Relaxed surfaces of HfInIrRu (F-43m)

Miller indices refer to the conventional cell with roughly a = 6.4 Å. A slab's termination, or an adsorbate's site, needn't be the most stable one. Unless it was free, the lattice is the bulk crystal's, which may come from another functional.

A (110) slab (7 Hf, 7 In, 7 Ir and 7 Ru atoms), relaxed in PBEsol:
28
Lattice="4.5257 0 0 0 6.4003 0 0 0 28.5771" pbc="T T F"
In 0 3.2 7.155
Hf 0 0.015 7.564
Ir 2.263 1.688 7.649
Ru 2.263 4.713 7.642
Ru 0 1.603 9.727
Ir 0 4.795 9.733
Hf 2.263 3.207 9.763
In 2.263 6.399 9.774
Ir 2.263 1.594 12.042
In 0 3.196 12.018
Ru 2.263 4.799 12.045
Hf 0 6.398 12.003
Ru 0 1.595 14.289
Hf 2.263 3.198 14.289
Ir 0 4.8 14.289
In 2.263 6.399 14.289
Ir 2.263 1.594 16.535
Ru 2.263 4.799 16.532
In 0 3.196 16.559
Hf 0 6.398 16.574
Ru 0 1.603 18.85
Hf 2.263 3.207 18.814
Ir 0 4.795 18.844
In 2.263 6.399 18.803
Ir 2.263 1.688 20.928
Ru 2.263 4.713 20.935
Hf 0 0.015 21.013
In 0 3.2 21.422

A (331) slab (14 Hf, 14 In, 14 Ir and 14 Ru atoms), relaxed in PBEsol with the first 22 atoms held:
56
Lattice="9.0514 0 0 2.2628 9.8635 0 0 0 25.2783" pbc="T T F"
In 2.263 0.519 10.804
In 6.789 0.519 10.804
Ir 2.263 8.825 11.171
Ir 6.789 8.825 11.171
Hf 4.526 7.268 11.538
Hf 9.051 7.268 11.538
Ru 2.263 5.71 11.905
Ru 6.789 5.71 11.905
In 4.526 4.153 12.272
In 9.051 4.153 12.272
Ir 2.263 2.596 12.639
Ir 6.789 2.596 12.639
Hf 4.526 1.038 13.006
Hf 9.051 1.038 13.006
Ru 4.526 9.344 13.373
Ru 9.051 9.344 13.373
In 2.263 7.787 13.74
In 6.789 7.787 13.74
Ir 4.526 6.23 14.107
Ir 9.051 6.23 14.107
Hf 2.263 4.672 14.475
Hf 6.789 4.672 14.475
In 4.35 3.131 7.715
In 9.21 3.137 7.73
Ru 6.774 4.21 7.75
Ir 2.258 1.591 8.413
Ir 6.784 1.696 8.389
Hf 4.575 0.031 8.683
Hf 8.999 0.012 8.678
In 2.27 6.681 9.042
In 6.781 6.711 9.036
Ru 4.509 8.271 9.147
Ru 9.063 8.252 9.125
Ir 4.515 5.212 9.716
Ir 9.065 5.228 9.719
Hf 2.261 3.691 10.027
Hf 6.795 3.686 10.143
Ru 9.053 2.047 10.441
Ru 4.525 2.05 10.441
Ru 4.551 3.123 14.849
Ru 9.029 3.119 14.849
In 2.262 1.564 15.128
In 6.789 1.486 15.328
Ir 2.271 9.853 15.584
Ir 6.782 9.861 15.584
Hf 9.048 8.255 15.914
Hf 4.524 8.293 15.952
Ru 2.25 6.631 16.217
Ru 6.799 6.66 16.224
Ir 2.26 3.736 16.863
Ir 6.793 3.742 16.855
In 4.533 5.328 17.04
In 9.043 5.326 17.075
Hf 4.436 2.191 17.214
Hf 9.143 2.188 17.209
Ru 2.292 0.613 17.571

A (111) slab (8 Hf, 8 In, 8 Ir and 8 Ru atoms), relaxed in PBEsol with the first 14 atoms held:
32
Lattice="4.5257 0 0 0 7.8387 0 0 0 29.7808" pbc="T T F"
In 2.263 1.306 12.119
In 0 5.226 12.119
Ir 0 0 13.043
Ir 2.263 3.919 13.043
Hf 0 2.613 13.967
Hf 2.263 6.532 13.967
Ru 2.263 1.306 14.89
Ru 0 5.226 14.89
In 0 0 15.814
In 2.263 3.919 15.814
Ir 0 2.613 16.738
Ir 2.263 6.532 16.738
Hf 2.263 1.306 17.662
Hf 0 5.226 17.662
Ru 0 0.024 7.897
In 0 2.686 8.342
In 2.263 6.382 8.258
Ir 2.263 1.259 9.362
Ir 0 5.239 9.404
Hf 2.263 3.876 10.209
Hf 0 0.025 10.324
Ru 0 2.632 11.227
Ru 2.263 6.503 11.232
Ru 0 0.018 18.573
Ru 2.263 3.896 18.618
In 2.263 6.543 19.436
In 0 2.592 19.625
Ir 2.263 1.292 20.414
Ir 0 5.214 20.429
Hf 2.263 3.952 21.248
Hf 0 7.794 21.244
Ru 2.263 6.459 22.053

A (100) slab (10 Hf, 10 In, 10 Ir and 10 Ru atoms), relaxed in PBEsol:
40
Lattice="6.4003 0 0 0 6.4003 0 0 0 31.0007" pbc="T T F"
Ru 1.6 1.6 7.808
Ir 1.6 4.8 7.808
In 3.382 0.016 8.945
In 6.219 3.184 8.945
Hf 0.093 0.015 9.138
Hf 3.107 3.185 9.138
Ir 1.6 1.6 10.703
Ru 4.8 1.6 10.682
Ru 1.6 4.8 10.698
Ir 4.8 4.8 10.675
Hf 0.006 3.202 12.279
In 3.218 3.203 12.308
Hf 3.194 6.398 12.279
In 6.382 6.398 12.308
Ru 1.6 1.6 13.892
Ir 4.8 1.6 13.904
Ir 1.6 4.8 13.896
Ru 4.8 4.8 13.906
Hf 0.002 0 15.5
In 3.198 0 15.5
In 0.002 3.2 15.5
Hf 3.199 3.2 15.5
Ir 1.6 1.6 17.105
Ru 4.8 1.6 17.095
Ru 1.6 4.8 17.109
Ir 4.8 4.8 17.097
Hf 3.194 0.002 18.721
In 6.382 0.003 18.693
Hf 0.006 3.198 18.721
In 3.218 3.198 18.693
Ru 1.6 1.6 20.303
Ir 4.8 1.6 20.326
Ir 1.6 4.8 20.298
Ru 4.8 4.8 20.319
Hf 3.107 3.216 21.863
Hf 0.093 6.385 21.863
In 6.219 3.216 22.056
In 3.382 6.384 22.056
Ir 1.6 1.6 23.193
Ru 1.6 4.8 23.193
